Relaxed surfaces of BNZr2 (R-3m)

Miller indices refer to the conventional cell with roughly a = 3.4 Å, c = 16.4 Å. A slab's termination, or an adsorbate's site, needn't be the most stable one. Unless it was free, the lattice is the bulk crystal's, which may come from another functional.

A (10-14) slab (4 B, 4 N and 8 Zr atoms), relaxed in RPBE:
16
Lattice="3.3536 0 0 0 6.7813 0 0 0 22.2002" pbc="T T F"
B 1.677 1.74 7.41
Zr 0 3.53 7.584
N 1.677 5.167 7.564
Zr 0 6.772 7.683
N 0 0.059 9.898
Zr 1.677 1.743 9.94
B 0 3.443 9.893
Zr 1.677 5.162 9.921
Zr 0 0.063 12.26
N 1.677 1.747 12.303
Zr 0 3.425 12.279
B 1.677 5.145 12.307
Zr 1.677 1.816 14.517
N 0 3.42 14.636
Zr 1.677 5.057 14.616
B 0 0.066 14.79

A (10-14) slab with O added as an adsorbate (8 B, 8 N, 1 O and 16 Zr atoms), relaxed in RPBE with the first 16 atoms held:
33
Lattice="6.7072 0 0 0 6.7813 0 0 0 22.2002" pbc="T T F"
B 1.677 1.74 6.16
B 5.03 1.74 6.16
Zr 0 3.53 6.334
Zr 3.354 3.53 6.334
N 1.677 5.167 6.314
N 5.03 5.167 6.314
Zr 0 6.772 6.433
Zr 3.354 6.772 6.433
N 0 0.059 8.648
N 3.354 0.059 8.648
B 0 3.443 8.643
B 3.354 3.443 8.643
Zr 1.677 1.743 8.69
Zr 5.03 1.743 8.69
Zr 1.677 5.162 8.671
Zr 5.03 5.162 8.671
Zr 0 0.059 10.959
Zr 3.354 0.058 11
N 1.673 1.737 11.041
N 5.035 1.738 11.041
Zr 0 3.433 11.037
Zr 3.354 3.422 11.014
B 1.672 5.157 11.075
B 5.036 5.157 11.075
Zr 1.697 1.851 13.25
Zr 5.01 1.851 13.25
N 0 3.309 13.316
N 3.354 3.443 13.397
Zr 1.725 5.043 13.398
Zr 4.983 5.043 13.399
B 3.354 0.065 13.543
B 0 0.153 13.926
O 0 5.77 14.634

A (10-14) slab (8 B, 8 N and 16 Zr atoms), relaxed in RPBE with the first 16 atoms held:
32
Lattice="6.7072 0 0 0 6.7813 0 0 0 22.2002" pbc="T T F"
B 1.677 1.74 6.16
B 5.03 1.74 6.16
Zr 0 3.53 6.334
Zr 3.354 3.53 6.334
N 1.677 5.167 6.314
N 5.03 5.167 6.314
Zr 0 6.772 6.433
Zr 3.354 6.772 6.433
N 0 0.059 8.648
N 3.354 0.059 8.648
B 0 3.443 8.643
B 3.354 3.443 8.643
Zr 1.677 1.743 8.69
Zr 5.03 1.743 8.69
Zr 1.677 5.162 8.671
Zr 5.03 5.162 8.671
Zr 0 0.061 11.011
Zr 3.354 0.062 11.011
Zr 0 3.427 11.03
Zr 3.354 3.424 11.03
N 1.677 1.747 11.053
N 5.031 1.748 11.053
B 1.678 5.144 11.056
B 5.03 5.144 11.056
Zr 1.677 1.817 13.266
Zr 5.031 1.818 13.266
N 0 3.418 13.388
N 3.354 3.419 13.387
Zr 1.677 5.057 13.367
Zr 5.031 5.058 13.367
B 0 0.066 13.546
B 3.354 0.065 13.545
